Relaxed point defects in CoNi7Si8 (P-1)

Each is one defect in a periodic cell, named by the atoms that it adds and removes. Nearby atoms may have rearranged, and its site needn't be the most stable one. Unless it was free, the lattice is the bulk crystal's, which may come from another functional.

Pb in place of one Co atom (Co3Ni28PbSi32), relaxed in r2SCAN:
64
Lattice="-4.1197 3.7971 6.6089 8.2423 -7.5958 -0.0011 2.8057 11.3331 6.6082" pbc="T T T"
Si 6.296 -4.349 2.49
Ni 3.381 -3.062 2.467
Si 6.811 -1.519 2.482
Si 2.381 -0.942 2.477
Ni 4.616 -0.71 2.493
Pb -0.775 0.722 2.481
Si 2.7 2.252 2.498
Ni 0.466 3.069 2.476
Si 4.902 -2.294 4.135
Ni 8.338 -0.787 4.107
Ni 3.029 0.657 4.122
Si 5.28 0.935 4.099
Co 4.232 3.011 4.101
Si 1.136 4.66 4.116
Ni 7.138 -3.1 4.167
Si 0.96 1.564 4.316
Ni 4.631 -0.665 5.721
Ni 3.391 -3.044 5.807
Si 6.894 -1.516 5.766
Si 2.396 -0.904 5.778
Ni 6.829 0.724 5.799
Ni -0.737 0.754 5.775
Si 10.237 2.239 5.762
Si 2.797 2.285 5.78
Si 5.74 2.815 5.782
Si -1.754 2.913 5.779
Ni 8.012 3.019 5.757
Ni 0.493 3.13 5.827
Ni 2.713 4.518 5.781
Si 6.106 6.024 5.781
Si 1.65 6.595 5.764
Ni 3.911 6.822 5.785
Si 8.495 4.712 7.173
Si -3.149 5.377 7.263
Ni 2.338 8.186 7.333
Ni 3.004 0.697 7.404
Si 5.244 0.872 7.445
Si 0.785 1.542 7.431
Ni 6.361 4.429 7.446
Ni 0.105 6.818 7.447
Ni 7.644 6.821 7.37
Si 4.596 8.434 7.423
Si 0.121 9.08 7.422
Ni 3.593 10.573 7.424
Ni 4.214 3.014 7.468
Ni -1.087 4.466 7.455
Si 1.164 4.693 7.464
Si 4.191 5.28 7.475
Si 5.81 2.82 9.09
Co 2.706 4.517 9.086
Si 6.164 6.024 9.109
Si 1.69 6.604 9.098
Ni 3.93 6.877 9.081
Ni -1.407 8.301 9.074
Si 2.065 9.47 9.075
Ni -0.198 10.611 9.094
Ni 6.363 4.423 10.744
Si 4.175 5.271 10.696
Si 4.61 8.421 10.747
Si 0.117 9.04 10.742
Co 7.653 6.813 10.781
Ni 2.348 8.192 10.823
Ni 3.603 10.562 10.76
Si 0.256 12.345 11

Pb in place of one Ni atom (Co4Ni27PbSi32), relaxed in r2SCAN:
64
Lattice="-4.1197 3.7971 6.6089 8.2423 -7.5958 -0.0011 2.8057 11.3331 6.6082" pbc="T T T"
Si 6.431 -4.763 2.497
Ni 3.381 -3.083 2.459
Si 6.835 -1.529 2.483
Ni 4.626 -0.741 2.508
Co -0.781 0.726 2.525
Ni 0.442 3.124 2.51
Si 2.318 -1.095 2.665
Si 2.623 2.45 2.771
Ni 7.102 -3.145 4.116
Si 4.886 -2.352 4.127
Ni 8.383 -0.733 4.12
Ni 2.993 0.645 4.135
Si 5.241 0.955 4.117
Si 0.738 1.468 4.109
Co 4.261 3.051 4.141
Si 1.102 4.718 4.127
Si 6.734 -1.355 5.508
Si -1.826 2.705 5.612
Ni 4.576 -0.678 5.744
Ni 2.76 4.508 5.693
Si 2.336 -0.931 5.781
Ni -0.747 0.714 5.796
Ni 6.843 0.797 5.795
Si 2.726 2.24 5.755
Si 10.304 2.208 5.773
Si 5.793 2.887 5.788
Ni 0.496 3.048 5.753
Ni 8.062 3.06 5.806
Si 6.133 5.988 5.803
Si 1.704 6.649 5.778
Ni 3.952 6.854 5.793
Si 4.477 -2.188 7.448
Ni 2.992 0.662 7.444
Si 5.238 0.904 7.434
Si 0.805 1.493 7.43
Ni 4.206 3.026 7.433
Ni 6.463 4.442 7.441
Pb -1.111 4.51 7.438
Si 8.726 4.637 7.447
Si 1.474 4.68 7.444
Ni 0.137 6.845 7.422
Ni 7.687 6.776 7.419
Ni 2.338 8.239 7.443
Si 4.582 8.467 7.434
Si 0.154 9.09 7.432
Ni 3.581 10.604 7.439
Si 4.24 5.267 7.456
Si 5.813 2.882 9.066
Si 6.175 6.003 9.087
Si 1.686 6.621 9.109
Ni 3.944 6.86 9.057
Ni -1.398 8.396 9.075
Si 2.05 9.836 9.074
Ni -0.173 10.654 9.071
Co 2.747 4.514 9.177
Ni 6.443 4.438 10.741
Si 4.251 5.328 10.733
Co 7.658 6.754 10.705
Ni 2.323 8.244 10.724
Si 0.156 9.091 10.723
Si 0.438 12.21 10.7
Si 4.554 8.365 10.751
Ni 3.52 10.555 10.793
Ni 6.152 8.247 12.34

Pb in place of one Si atom (Co4Ni28PbSi31), relaxed in r2SCAN:
64
Lattice="-4.1197 3.7971 6.6089 8.2423 -7.5958 -0.0011 2.8057 11.3331 6.6082" pbc="T T T"
Ni 4.994 -4.492 0.991
Ni 3.379 -3.039 2.424
Si 2.413 -0.913 2.413
Si 6.825 -1.517 2.487
Ni 4.627 -0.699 2.498
Co -0.744 0.759 2.517
Si 2.732 2.25 2.492
Ni 0.505 3.104 2.482
Si 6.529 -4.757 2.557
Ni 0.883 -0.711 3.992
Ni 7.11 -3.101 4.125
Si 4.883 -2.305 4.129
Ni 3.009 0.679 4.132
Si 5.262 0.917 4.131
Si 0.777 1.53 4.111
Co 4.226 2.987 4.134
Si 1.118 4.677 4.132
Ni 8.326 -0.774 4.16
Ni 3.348 -3.047 5.78
Si 6.791 -1.544 5.784
Si 2.36 -0.902 5.793
Ni 4.609 -0.709 5.776
Ni 6.843 0.715 5.793
Ni -0.774 0.938 5.805
Si 10.297 2.231 5.756
Si 2.714 2.251 5.76
Si 5.808 2.848 5.766
Si -1.827 2.961 5.766
Ni 0.487 3.112 5.778
Ni 8.059 3.058 5.777
Ni 2.703 4.507 5.781
Pb 6.267 6.003 5.792
Si 1.662 6.654 5.783
Ni 3.847 6.881 5.773
Ni 3.003 0.692 7.442
Si 5.241 0.88 7.419
Si 0.815 1.556 7.439
Ni 4.224 2.995 7.437
Ni -1.122 4.497 7.424
Si 1.136 4.673 7.444
Ni 0.085 6.827 7.41
Si 4.538 8.478 7.416
Si 0.115 9.105 7.44
Si 8.735 4.634 7.492
Si 4.156 5.236 7.486
Si -3.372 5.321 7.458
Ni 2.296 8.251 7.455
Ni 3.545 10.609 7.454
Ni 6.477 4.317 7.61
Ni 3.942 6.849 9.042
Si 5.795 2.801 9.138
Co 2.691 4.507 9.099
Si 6.155 6.035 9.103
Si 1.652 6.564 9.063
Ni -1.421 8.295 9.057
Si 2.02 9.857 9.089
Ni -0.172 10.64 9.155
Ni 2.347 8.125 10.555
Ni 6.434 4.453 10.721
Si 4.201 5.286 10.713
Co 7.679 6.802 10.708
Si 4.597 8.429 10.694
Si 0.056 9 10.705
Si 0.451 12.306 10.746
